Relaxed structures: F-43m ZnSe(110) on Fm-3m RbBr(110)

3 cells of ZnSe(110) on 2 of RbBr(110), with [1-1-2] along [001]; the film is strained by −0.8% and −0.8% in the plane and +0.7% along its normal. The learned potential PET-MAD placed the film on the substrate, for up to three pairs of terminations. DFT then relaxed up to 6 Å on each side of the interface, with the rest of the substrate held and the rest of the film rigid, and the same atoms of each slab alone.

The interface (16 Br, 16 Rb, 30 Se and 30 Zn atoms), relaxed in r2SCAN+rVV10:
92
Lattice="0 6.8565 0 -9.6966 0 0 0 0 51.2" pbc="T T F"
Rb -7.28 3.425 6.614
Rb -2.432 3.425 6.614
Br -7.259 6.854 6.6
Br -2.41 6.854 6.6
Rb -9.69 0.003 8.928
Rb -4.841 0.003 8.928
Br -4.853 3.432 8.921
Br -0.005 3.432 8.921
Br -7.272 0 11.391
Br -2.424 0 11.391
Rb -7.272 3.428 11.391
Rb -2.424 3.428 11.391
Rb -4.848 0 13.815
Rb 0 0 13.815
Br -4.848 3.428 13.815
Br 0 3.428 13.815
Br -7.272 0 16.239
Br -2.424 0 16.239
Rb -7.272 3.428 16.239
Rb -2.424 3.428 16.239
Rb -4.848 0 18.664
Rb 0 0 18.664
Br -4.848 3.428 18.664
Br 0 3.428 18.664
Br -2.477 0.024 21.055
Rb -2.413 3.467 21.094
Br -7.277 6.806 21.108
Rb -7.207 3.42 21.165
Br -9.687 2.928 23.2
Rb -4.871 0.637 23.319
Rb -0.117 6.458 23.5
Br -4.248 3.963 24.039
Se -7.345 2.32 26.169
Zn -3.382 4.619 26.342
Se -0.954 4.715 26.283
Se -4.131 0.073 26.376
Zn -9.628 2.639 26.714
Zn -6.413 0.288 26.953
Zn -6.619 3.356 28.276
Se -4.197 3.442 28.326
Zn -3.381 1.157 28.386
Se -0.945 1.194 28.363
Se -7.491 5.648 28.429
Zn -0.257 5.716 28.352
Se -4.202 0.007 30.382
Se -7.421 2.29 30.353
Zn -0.158 2.289 30.398
Zn -3.422 4.558 30.361
Se -0.985 4.582 30.387
Zn -6.638 6.841 30.399
Zn -3.408 1.132 32.384
Se -0.975 1.145 32.385
Zn -6.641 3.418 32.384
Se -4.207 3.43 32.385
Se -7.44 5.716 32.385
Zn -0.176 5.703 32.384
Se -4.207 0.002 34.394
Se -7.44 2.288 34.394
Zn -0.176 2.275 34.394
Zn -3.408 4.561 34.394
Se -0.975 4.573 34.394
Zn -6.641 6.846 34.394
Zn -3.408 1.132 36.404
Se -0.975 1.145 36.404
Zn -6.641 3.418 36.404
Se -4.207 3.43 36.404
Se -7.44 5.716 36.404
Zn -0.176 5.703 36.404
Se -4.207 0.002 38.414
Se -7.44 2.288 38.414
Zn -0.176 2.275 38.413
Zn -3.408 4.561 38.413
Se -0.975 4.573 38.414
Zn -6.641 6.846 38.413
Zn -3.398 1.142 40.394
Se -0.962 1.16 40.441
Zn -6.631 3.427 40.394
Se -4.194 3.445 40.441
Se -7.426 5.731 40.441
Zn -0.166 5.713 40.394
Se -4.209 0 42.402
Se -7.441 2.286 42.402
Se -0.976 4.571 42.402
Zn -0.183 2.265 42.512
Zn -3.416 4.55 42.512
Zn -6.648 6.836 42.512
Zn -3.169 1.472 43.96
Zn -6.401 3.758 43.96
Zn -9.633 6.043 43.96
Se -0.899 1.253 44.601
Se -4.131 3.539 44.601
Se -7.364 5.824 44.601

The strained slab of F-43m ZnSe(110) alone (30 Se and 30 Zn atoms), relaxed in r2SCAN+rVV10:
60
Lattice="0 6.8565 0 -9.6966 0 0 0 0 32" pbc="T T F"
Se -4.129 0.112 6.8
Se -7.362 2.399 6.797
Se -0.897 4.685 6.797
Zn -6.399 0.333 7.439
Zn -9.632 2.618 7.438
Zn -3.167 4.903 7.44
Zn -3.413 1.125 8.887
Zn -6.646 3.41 8.887
Zn -0.182 5.695 8.887
Se -0.974 1.146 8.998
Se -4.207 3.431 8.999
Se -7.439 5.716 8.998
Zn -6.629 0.001 11.005
Se -4.193 0.019 10.958
Se -7.425 2.304 10.958
Zn -0.164 2.286 11.006
Zn -3.397 4.573 11.007
Se -0.96 4.589 10.958
Zn -3.408 1.132 12.986
Se -0.975 1.145 12.987
Zn -6.641 3.418 12.986
Se -4.207 3.43 12.987
Se -7.44 5.716 12.987
Zn -0.176 5.703 12.986
Se -4.207 0.002 14.996
Se -7.44 2.288 14.996
Zn -0.176 2.275 14.996
Zn -3.408 4.561 14.996
Se -0.975 4.573 14.996
Zn -6.641 6.846 14.996
Zn -3.408 1.132 17.006
Se -0.975 1.145 17.006
Zn -6.641 3.418 17.006
Se -4.207 3.43 17.006
Se -7.44 5.716 17.006
Zn -0.176 5.703 17.006
Se -4.207 0.002 19.016
Se -7.44 2.288 19.016
Zn -0.176 2.275 19.015
Zn -3.408 4.561 19.015
Se -0.975 4.573 19.016
Zn -6.641 6.846 19.015
Zn -3.398 1.142 20.996
Se -0.962 1.16 21.044
Zn -6.631 3.427 20.996
Se -4.194 3.445 21.044
Se -7.426 5.731 21.044
Zn -0.166 5.713 20.996
Se -4.209 0 23.004
Se -7.441 2.286 23.004
Se -0.976 4.571 23.004
Zn -0.183 2.265 23.114
Zn -3.416 4.55 23.114
Zn -6.648 6.836 23.114
Zn -3.169 1.472 24.562
Zn -6.401 3.758 24.562
Zn -9.633 6.043 24.562
Se -0.899 1.253 25.203
Se -4.131 3.539 25.203
Se -7.364 5.824 25.203
